Relaxed structures: P6222 TaGe2(10-10) on I41md NbP(001)

2 cells of TaGe2(10-10) on 6 of NbP(001), with [0001] along [010]; the film is strained by +1.1% and −0.9% in the plane and +0.4% along its normal. The learned potential PET-MAD placed the film on the substrate, for up to three pairs of terminations. DFT then relaxed up to 6 Å on each side of the interface, with the rest of the substrate held and the rest of the film rigid, and the same atoms of each slab alone.

The interface (36 Ge, 30 Nb, 30 P and 18 Ta atoms), relaxed in r2SCAN+rVV10:
114
Lattice="6.6686 0 0 0 10.0029 0 0 0 40.32" pbc="T T F"
P 1.668 1.659 7.199
P 5.002 1.659 7.199
P 1.668 4.993 7.199
P 5.002 4.993 7.199
P 1.668 8.327 7.199
P 5.002 8.327 7.199
Nb 0.003 3.326 8.082
Nb 3.338 3.326 8.082
Nb 0.003 6.66 8.082
Nb 3.338 6.66 8.082
Nb 0.003 9.994 8.082
Nb 3.338 9.994 8.082
P 0.002 1.66 10.018
P 3.336 1.66 10.018
P 0.002 4.994 10.018
P 3.336 4.994 10.018
P 0.002 8.328 10.018
P 3.336 8.328 10.018
Nb 1.668 3.328 10.984
Nb 5.003 3.328 10.984
Nb 1.668 6.662 10.984
Nb 5.003 6.662 10.984
Nb 1.668 9.997 10.984
Nb 5.003 9.997 10.984
P 0 0 12.874
P 3.334 0 12.874
P 0 3.334 12.874
P 3.334 3.334 12.874
P 0 6.669 12.874
P 3.334 6.669 12.874
Nb 1.667 1.667 13.817
Nb 5.002 1.667 13.817
Nb 1.667 5.002 13.817
Nb 5.002 5.002 13.817
Nb 1.667 8.336 13.817
Nb 5.002 8.336 13.817
P 1.665 0 15.748
P 5 0 15.74
P 1.658 3.301 15.716
P 4.988 3.296 15.716
P 1.673 6.702 15.716
P 5.011 6.707 15.716
Nb 3.344 5.004 16.584
Nb 6.655 5 16.584
Nb 6.654 1.649 16.742
Nb 3.323 1.652 16.716
Nb 0.008 8.351 16.716
Nb 3.345 8.354 16.742
P 1.665 5.003 18.399
P 4.998 5.002 18.468
P 4.989 1.612 18.662
P 1.595 1.655 18.676
P 1.734 8.348 18.677
P 5.009 8.393 18.663
Nb 3.293 3.388 19.262
Nb 0.035 6.615 19.262
Nb 6.597 3.408 19.516
Nb 3.402 6.598 19.518
Nb 3.262 0.054 19.721
Nb 0.068 9.951 19.721
Ta 1.817 2.353 21.314
Ta 1.505 7.652 21.314
Ge 1.656 5.002 21.351
Ge 4.217 3.596 21.615
Ge 5.769 6.414 21.614
Ge 5.989 1.442 21.73
Ge 3.998 8.564 21.733
Ge 1.659 0.001 22.323
Ta 3.843 1.284 23.2
Ta 6.214 3.759 23.173
Ta 3.771 6.245 23.172
Ta 6.145 8.722 23.201
Ge 1.708 2.601 24.011
Ge 1.609 7.403 24.011
Ge 6.142 1.296 24.581
Ge 3.896 3.785 24.561
Ge 6.089 6.219 24.561
Ge 3.845 8.708 24.581
Ta 1.659 0.001 25.37
Ta 1.659 5.002 25.448
Ge 3.897 1.275 26.018
Ge 6.088 3.715 26.033
Ge 3.898 6.29 26.034
Ge 6.089 8.729 26.017
Ge 1.659 2.501 26.734
Ge 1.659 7.503 26.734
Ta 6.106 1.251 27.469
Ta 3.881 3.752 27.473
Ta 6.106 6.253 27.469
Ta 3.881 8.753 27.473
Ge 1.66 0.004 28.253
Ge 1.66 5.006 28.253
Ge 3.897 1.23 28.932
Ge 6.095 3.774 28.927
Ge 3.897 6.231 28.932
Ge 6.095 8.776 28.927
Ta 1.661 2.503 29.566
Ta 1.661 7.505 29.566
Ge 3.848 3.791 30.347
Ge 3.848 8.792 30.347
Ge 6.149 1.214 30.356
Ge 6.149 6.215 30.356
Ge 1.663 4.998 31.282
Ge 1.663 9.999 31.282
Ta 3.865 1.326 31.694
Ta 6.123 3.679 31.693
Ta 3.865 6.327 31.694
Ta 6.123 8.68 31.693
Ge 1.66 2.495 32.512
Ge 1.66 7.497 32.512
Ge 6.151 0.995 33.179
Ge 3.841 4.004 33.162
Ge 6.151 5.996 33.179
Ge 3.841 9.005 33.162

The strained slab of P6222 TaGe2(10-10) alone (36 Ge and 18 Ta atoms), relaxed in r2SCAN+rVV10:
54
Lattice="6.6686 0 0 0 10.0029 0 0 0 25.6" pbc="T T F"
Ta 1.652 2.504 6.933
Ta 1.652 7.505 6.933
Ge 5.95 1.48 7.025
Ge 4.022 3.528 7.027
Ge 5.95 6.482 7.025
Ge 4.022 8.53 7.027
Ge 1.651 0.004 7.822
Ge 1.651 5.005 7.822
Ta 3.841 1.263 8.667
Ta 6.131 3.743 8.667
Ta 3.841 6.265 8.667
Ta 6.131 8.744 8.667
Ge 1.652 2.503 9.537
Ge 1.652 7.504 9.537
Ge 6.111 1.27 10.026
Ge 3.861 3.735 10.026
Ge 6.111 6.272 10.026
Ge 3.861 8.737 10.026
Ta 1.652 0.002 10.83
Ta 1.652 5.004 10.83
Ge 3.896 1.281 11.489
Ge 6.076 3.724 11.489
Ge 3.896 6.282 11.489
Ge 6.076 8.726 11.489
Ge 1.652 2.503 12.216
Ge 1.652 7.504 12.216
Ta 6.099 1.252 12.951
Ta 3.874 3.753 12.954
Ta 6.099 6.254 12.951
Ta 3.874 8.754 12.954
Ge 1.653 0.006 13.735
Ge 1.653 5.007 13.735
Ge 3.891 1.231 14.413
Ge 6.088 3.776 14.409
Ge 3.891 6.232 14.413
Ge 6.088 8.777 14.409
Ta 1.654 2.505 15.047
Ta 1.654 7.506 15.047
Ge 6.142 1.215 15.838
Ge 3.841 3.792 15.829
Ge 6.142 6.216 15.838
Ge 3.841 8.793 15.829
Ge 1.656 4.999 16.763
Ge 1.656 10.001 16.763
Ta 3.859 1.327 17.175
Ta 6.116 3.68 17.174
Ta 3.859 6.329 17.175
Ta 6.116 8.681 17.174
Ge 1.653 2.497 17.994
Ge 1.653 7.498 17.994
Ge 3.834 4.005 18.644
Ge 3.834 9.007 18.644
Ge 6.144 0.996 18.66
Ge 6.144 5.998 18.66

The interface (36 Ge, 30 Nb, 30 P and 18 Ta atoms), relaxed in r2SCAN+rVV10:
114
Lattice="6.6686 0 0 0 10.0029 0 0 0 40.32" pbc="T T F"
P 1.668 1.659 7.312
P 5.002 1.659 7.312
P 1.668 4.993 7.312
P 5.002 4.993 7.312
P 1.668 8.327 7.312
P 5.002 8.327 7.312
Nb 0.003 3.326 8.194
Nb 3.338 3.326 8.194
Nb 0.003 6.66 8.194
Nb 3.338 6.66 8.194
Nb 0.003 9.994 8.194
Nb 3.338 9.994 8.194
P 0.002 1.66 10.131
P 3.336 1.66 10.131
P 0.002 4.994 10.131
P 3.336 4.994 10.131
P 0.002 8.328 10.131
P 3.336 8.328 10.131
Nb 1.668 3.328 11.097
Nb 5.003 3.328 11.097
Nb 1.668 6.662 11.097
Nb 5.003 6.662 11.097
Nb 1.668 9.997 11.097
Nb 5.003 9.997 11.097
P 0 0 12.987
P 3.334 0 12.987
P 0 3.334 12.987
P 3.334 3.334 12.987
P 0 6.669 12.987
P 3.334 6.669 12.987
Nb 1.667 1.667 13.93
Nb 5.002 1.667 13.93
Nb 1.667 5.002 13.93
Nb 5.002 5.002 13.93
Nb 1.667 8.336 13.93
Nb 5.002 8.336 13.93
P 1.675 3.355 15.824
P 5.005 3.353 15.825
P 1.664 6.657 15.84
P 5.008 6.661 15.84
P 1.669 9.998 15.828
P 5.002 9.999 15.826
Nb 0.004 1.683 16.748
Nb 3.338 1.681 16.75
Nb 0 4.998 16.823
Nb 3.344 4.997 16.824
Nb 3.337 8.328 16.784
Nb 6.667 8.325 16.793
P 1.63 1.705 18.626
P 5.035 1.709 18.576
P 1.703 4.992 18.69
P 1.688 8.306 18.68
P 4.977 8.321 18.685
P 4.989 5.001 18.769
Nb 3.324 0.043 19.496
Nb 6.646 0.002 19.54
Nb 0.044 6.647 19.556
Nb 3.306 3.289 19.683
Nb 0.028 3.353 19.73
Nb 3.334 6.709 19.743
Ge 4.884 1.609 21.055
Ge 1.559 1.131 21.249
Ge 1.624 5.26 21.337
Ge 5.972 7.98 21.525
Ge 4.094 4.171 22.029
Ge 3.707 8.997 21.955
Ta 1.593 7.729 22.849
Ta 6.053 0.239 22.909
Ta 1.759 3.027 22.907
Ta 6.19 5.396 22.904
Ge 3.904 6.612 23.546
Ge 3.879 1.603 23.654
Ge 1.675 0.328 24.147
Ge 6.124 2.834 24.121
Ge 1.731 5.427 24.318
Ge 6.086 7.807 24.332
Ta 3.913 4.089 24.979
Ta 3.905 9.125 24.997
Ge 6.145 0.408 25.686
Ge 1.663 2.811 25.671
Ge 6.14 5.351 25.683
Ge 1.684 7.851 25.673
Ge 3.905 1.611 26.383
Ge 3.909 6.605 26.369
Ta 1.685 0.355 27.13
Ta 6.129 2.855 27.133
Ta 1.685 5.356 27.13
Ta 6.129 7.857 27.133
Ge 3.907 4.109 27.869
Ge 3.907 9.11 27.869
Ge 6.156 0.334 28.584
Ge 1.661 2.879 28.582
Ge 6.156 5.335 28.584
Ge 1.661 7.881 28.582
Ta 3.909 1.608 29.266
Ta 3.909 6.61 29.266
Ge 1.701 0.366 30.055
Ge 6.119 2.847 30.054
Ge 1.701 5.368 30.055
Ge 6.119 7.848 30.054
Ge 3.909 4.108 30.544
Ge 3.909 9.11 30.544
Ta 6.108 0.327 31.399
Ta 1.71 2.883 31.396
Ta 6.108 5.328 31.399
Ta 1.71 7.885 31.396
Ge 3.91 1.613 32.302
Ge 3.91 6.614 32.302
Ge 1.53 0.172 33.035
Ge 6.304 3.041 33.041
Ge 1.53 5.174 33.035
Ge 6.304 8.042 33.041
Ta 3.917 4.113 33.152
Ta 3.917 9.114 33.152

The strained slab of P6222 TaGe2(10-10) alone (36 Ge and 18 Ta atoms), relaxed in r2SCAN+rVV10:
54
Lattice="6.6686 0 0 0 10.0029 0 0 0 25.6" pbc="T T F"
Ge 1.69 0.673 6.899
Ge 6.137 2.552 6.903
Ge 1.694 5.672 6.902
Ge 6.134 7.556 6.906
Ge 3.915 4.112 7.543
Ge 3.913 9.114 7.543
Ta 6.131 0.244 8.403
Ta 1.697 2.979 8.404
Ta 6.132 5.247 8.404
Ta 1.696 7.979 8.405
Ge 3.914 1.612 8.943
Ge 3.914 6.613 8.943
Ge 1.736 0.417 9.736
Ge 6.091 2.806 9.737
Ge 1.737 5.419 9.737
Ge 6.091 7.807 9.739
Ta 3.914 4.112 10.538
Ta 3.913 9.114 10.538
Ge 6.149 0.387 11.173
Ge 1.678 2.836 11.173
Ge 6.149 5.389 11.173
Ge 1.678 7.838 11.173
Ge 3.914 1.613 11.866
Ge 3.914 6.614 11.867
Ta 1.692 0.361 12.637
Ta 6.136 2.862 12.64
Ta 1.692 5.363 12.637
Ta 6.136 7.863 12.64
Ge 3.914 4.115 13.376
Ge 3.914 9.117 13.376
Ge 6.163 0.34 14.091
Ge 1.669 2.886 14.089
Ge 6.163 5.342 14.091
Ge 1.669 7.887 14.089
Ta 3.916 1.615 14.773
Ta 3.916 6.616 14.773
Ge 1.708 0.373 15.562
Ge 6.126 2.853 15.561
Ge 1.708 5.374 15.562
Ge 6.126 7.855 15.561
Ge 3.916 4.114 16.051
Ge 3.916 9.116 16.051
Ta 6.115 0.333 16.906
Ta 1.717 2.89 16.903
Ta 6.115 5.335 16.906
Ta 1.717 7.891 16.903
Ge 3.917 1.619 17.809
Ge 3.917 6.62 17.809
Ge 1.538 0.178 18.542
Ge 6.311 3.047 18.548
Ge 1.538 5.18 18.542
Ge 6.311 8.049 18.548
Ta 3.924 4.12 18.659
Ta 3.924 9.121 18.659
